Relaxed structures from a DFT study of Mo on W's site beside an adatom of H in free-standing monolayer 2H-WS2

They can include metastable forms and reference structures, such as a clean host or a free molecule. Learned potentials proposed many of the starting structures, and made any amorphous part.

A slab (HMoS72W35, charge +1), relaxed in rev-vdW-DF2:
109
Lattice="19.0394 0 0 -9.5197 16.4886 0 0 0 19" pbc="T T F"
S 0.009 1.838 7.305
S 3.173 1.832 7.302
S 6.347 1.834 7.291
S 9.519 1.834 7.289
S 12.692 1.834 7.296
S 15.864 1.838 7.298
S -1.585 4.58 7.297
S 1.59 4.584 7.295
S 4.762 4.579 7.291
S 7.933 4.58 7.289
S 11.105 4.581 7.289
S 14.278 4.582 7.292
S -3.173 7.328 7.289
S 0.001 7.328 7.29
S 3.175 7.328 7.29
S 6.348 7.326 7.29
S 9.52 7.327 7.289
S 12.693 7.328 7.289
S -4.76 10.077 7.29
S -1.586 10.077 7.289
S 1.588 10.076 7.289
S 4.76 10.072 7.292
S 7.934 10.074 7.296
S 11.107 10.074 7.293
S -6.346 12.826 7.298
S -3.173 12.825 7.29
S 0 12.826 7.289
S 3.174 12.825 7.294
S 6.342 12.814 7.295
S 9.524 12.819 7.298
S -7.923 15.577 7.305
S -4.755 15.574 7.295
S -1.586 15.574 7.29
S 1.583 15.575 7.291
S 4.748 15.574 7.295
S 7.932 15.572 7.351
Mo 0.045 0.026 8.894
W 6.351 0.003 8.868
W 9.517 0.003 8.866
W 12.683 0.001 8.873
W 15.819 0.024 8.88
W -1.581 2.749 8.877
W 7.933 2.75 8.866
W 1.589 2.759 8.878
W 4.764 2.75 8.871
W 11.103 2.751 8.868
W 14.277 2.756 8.874
W -3.176 5.499 8.868
W 0.003 5.501 8.87
W 3.178 5.499 8.868
W 6.348 5.496 8.866
W 9.519 5.496 8.866
W 12.69 5.497 8.866
W -4.76 8.244 8.865
W -1.586 8.245 8.865
W 1.588 8.245 8.866
W 4.761 8.241 8.867
W 7.934 8.24 8.868
W 11.106 8.241 8.867
W -6.346 10.989 8.869
W -3.173 10.993 8.865
W 0.001 10.993 8.864
W 3.173 10.989 8.867
W 6.342 10.983 8.873
W 9.525 10.986 8.874
W -7.929 13.745 8.877
W -4.755 13.741 8.87
W -1.586 13.741 8.866
W 1.584 13.742 8.867
W 4.758 13.74 8.873
W 7.93 13.688 8.881
W -6.336 16.486 8.878
S 7.93 15.571 10.341
S 6.351 1.834 10.445
S 9.517 1.834 10.443
S 12.684 1.838 10.447
S -1.586 4.589 10.445
S 1.592 4.594 10.448
S 4.764 4.583 10.445
S 7.934 4.581 10.442
S 11.104 4.583 10.443
S 14.275 4.59 10.446
S -3.173 7.331 10.442
S 0.001 7.333 10.443
S 3.174 7.33 10.443
S 6.347 7.325 10.444
S 9.521 7.325 10.443
S 12.693 7.328 10.442
S -4.757 10.075 10.442
S -1.586 10.077 10.44
S 1.585 10.076 10.442
S 4.754 10.067 10.446
S 7.934 10.066 10.447
S 11.112 10.068 10.446
S -6.338 12.82 10.446
S -3.169 12.823 10.443
S -0.001 12.824 10.442
S 3.167 12.821 10.444
S -4.744 15.571 10.448
S -1.585 15.573 10.443
S 1.576 15.572 10.445
S 3.182 1.837 10.45
S 0.012 1.862 10.46
S 15.858 1.854 10.456
S 6.329 12.803 10.456
S 9.535 12.807 10.456
S -7.901 15.568 10.46
S 4.732 15.568 10.456
H 7.894 15.55 11.711

A slab (HMoS72W35, net moment 1 μB), relaxed in rev-vdW-DF2:
109
Lattice="19.0394 0 0 -9.5197 16.4886 0 0 0 19" pbc="T T F"
S 0.002 1.852 7.345
S -7.915 15.565 7.345
S 3.175 1.833 7.353
S 6.352 1.833 7.356
S 9.525 1.833 7.365
S 12.7 1.831 7.378
S 15.868 1.814 7.396
S -1.59 4.575 7.373
S 1.588 4.59 7.356
S 4.763 4.584 7.356
S 7.938 4.583 7.362
S 11.11 4.58 7.37
S 14.282 4.574 7.378
S -3.175 7.326 7.37
S -0.002 7.33 7.363
S 3.174 7.333 7.361
S 6.35 7.332 7.365
S 9.522 7.332 7.37
S 12.693 7.328 7.373
S -4.763 10.076 7.37
S -1.588 10.076 7.366
S 1.588 10.078 7.365
S 4.762 10.079 7.369
S 7.936 10.083 7.378
S 11.102 10.082 7.378
S -6.353 12.824 7.373
S -3.173 12.822 7.363
S 0.002 12.824 7.365
S 3.177 12.827 7.373
S 6.352 12.831 7.393
S 9.505 12.835 7.396
S -4.751 15.569 7.356
S -1.582 15.572 7.361
S 1.59 15.573 7.369
S 4.768 15.574 7.393
S 7.923 15.567 7.422
Mo 0.038 0.022 8.893
W 6.35 0.001 8.933
W 9.519 0 8.94
W 4.763 2.75 8.929
W 7.934 2.749 8.936
W 11.107 2.749 8.946
W 1.587 2.756 8.927
W -3.172 5.497 8.949
W 0.003 5.498 8.938
W 3.176 5.499 8.933
W 6.348 5.497 8.936
W 9.521 5.497 8.943
W 12.694 5.496 8.949
W -4.759 8.245 8.947
W -1.586 8.244 8.942
W 1.586 8.244 8.938
W 4.759 8.243 8.94
W 7.934 8.245 8.946
W 11.106 8.245 8.949
W -6.345 10.993 8.949
W -3.173 10.992 8.942
W -0.001 10.992 8.94
W 3.172 10.991 8.945
W -4.757 13.742 8.938
W -1.587 13.74 8.938
W 1.585 13.74 8.945
W -6.339 16.485 8.927
W 12.686 0.001 8.953
W -1.578 2.741 8.951
W 14.281 2.745 8.96
W 6.343 10.986 8.953
W 9.518 10.995 8.96
W 4.753 13.737 8.962
W 7.92 13.739 8.994
W -7.935 13.751 8.951
W 6.338 16.478 8.994
S 0.015 1.828 10.504
S 3.175 1.833 10.499
S 6.345 1.833 10.508
S 9.515 1.832 10.516
S 12.686 1.834 10.53
S 15.872 1.847 10.542
S -1.579 4.582 10.519
S 1.592 4.582 10.509
S 4.76 4.578 10.508
S 7.931 4.579 10.513
S 11.104 4.581 10.521
S 14.281 4.585 10.527
S -3.17 7.331 10.522
S 0.002 7.328 10.515
S 3.172 7.326 10.512
S 6.344 7.324 10.516
S 9.519 7.326 10.521
S 12.694 7.329 10.523
S -4.756 10.078 10.522
S -1.586 10.077 10.517
S 1.583 10.073 10.516
S 4.752 10.067 10.522
S 7.931 10.069 10.53
S 11.111 10.075 10.527
S -6.341 12.831 10.519
S -3.172 12.826 10.515
S -0.004 12.823 10.516
S 3.161 12.817 10.527
S 6.327 12.801 10.541
S 9.535 12.822 10.542
S -7.929 15.587 10.504
S -4.756 15.576 10.509
S -1.589 15.573 10.512
S 1.575 15.571 10.522
S 4.73 15.567 10.541
S 7.84 15.519 10.674
H 6.95 15.004 11.655

A slab (HMoS72W35, charge -1), relaxed in rev-vdW-DF2:
109
Lattice="19.0394 0 0 -9.5197 16.4886 0 0 0 19" pbc="T T F"
S 3.178 1.835 7.344
S 0 1.866 7.317
S -7.904 15.556 7.317
S 6.355 1.833 7.359
S 9.528 1.832 7.374
S 12.704 1.827 7.388
S 15.869 1.801 7.406
S -1.593 4.578 7.371
S 1.588 4.595 7.35
S 4.764 4.587 7.359
S 7.939 4.584 7.371
S 11.113 4.579 7.381
S 14.285 4.568 7.388
S -3.176 7.328 7.377
S -0.002 7.333 7.367
S 3.175 7.336 7.367
S 6.351 7.336 7.375
S 9.522 7.334 7.381
S 12.693 7.329 7.383
S -4.762 10.075 7.377
S -1.587 10.076 7.373
S 1.589 10.081 7.375
S 4.762 10.084 7.38
S 7.934 10.088 7.389
S 11.098 10.088 7.389
S -6.352 12.82 7.372
S -3.17 12.82 7.367
S 0.005 12.824 7.375
S 3.181 12.829 7.388
S 6.356 12.842 7.416
S 9.494 12.842 7.407
S -4.747 15.566 7.351
S -1.58 15.57 7.367
S 1.594 15.571 7.38
S 4.78 15.572 7.416
S 7.902 15.555 7.402
Mo 0.026 0.016 8.829
W 6.348 -0.001 8.934
W -1.565 2.738 8.939
W 4.761 2.749 8.925
W 7.934 2.748 8.942
W 1.582 2.753 8.91
W 0.002 5.498 8.936
W 3.173 5.497 8.934
W 6.347 5.497 8.942
W -1.586 8.245 8.948
W 1.585 8.244 8.944
W 4.757 8.245 8.949
W -3.173 10.993 8.948
W -0.001 10.992 8.949
W -4.757 13.741 8.936
W -1.587 13.74 8.944
W -7.931 13.764 8.94
W -6.345 16.482 8.911
W -0.001 16.486 8.948
W 11.11 2.746 8.955
W 14.284 2.738 8.969
W -3.169 5.497 8.953
W 9.522 5.497 8.951
W 12.697 5.495 8.957
W -4.758 8.246 8.955
W 7.934 8.248 8.956
W 11.107 8.248 8.958
W -6.343 10.996 8.954
W 3.171 10.992 8.957
W 6.342 10.989 8.964
W 9.514 11.001 8.97
W 1.585 13.739 8.957
W 4.751 13.736 8.984
W 7.913 13.772 9.027
W 3.168 16.486 8.963
W 6.364 16.455 9.026
S 0.01 1.79 10.48
S 3.166 1.828 10.484
S 6.34 1.832 10.508
S 9.515 1.831 10.522
S 12.69 1.83 10.54
S 15.887 1.847 10.547
S -1.573 4.572 10.515
S 1.587 4.57 10.504
S 4.757 4.574 10.508
S 7.93 4.578 10.519
S 11.107 4.58 10.529
S 14.287 4.581 10.532
S -3.168 7.33 10.529
S 0.002 7.323 10.518
S 3.17 7.322 10.517
S 6.343 7.324 10.522
S 9.52 7.328 10.529
S 12.695 7.329 10.53
S -4.756 10.08 10.529
S -1.587 10.076 10.523
S 1.581 10.071 10.525
S 4.752 10.067 10.534
S 7.93 10.074 10.541
S 11.111 10.082 10.533
S -6.347 12.841 10.515
S -3.177 12.829 10.518
S -0.007 12.823 10.525
S 3.156 12.815 10.544
S 9.543 12.835 10.548
S -7.965 15.603 10.481
S -4.769 15.578 10.505
S -1.594 15.573 10.517
S 1.575 15.57 10.534
S 6.326 12.805 10.563
S 4.733 15.564 10.563
S 7.781 15.485 10.781
H 6.793 14.914 11.683
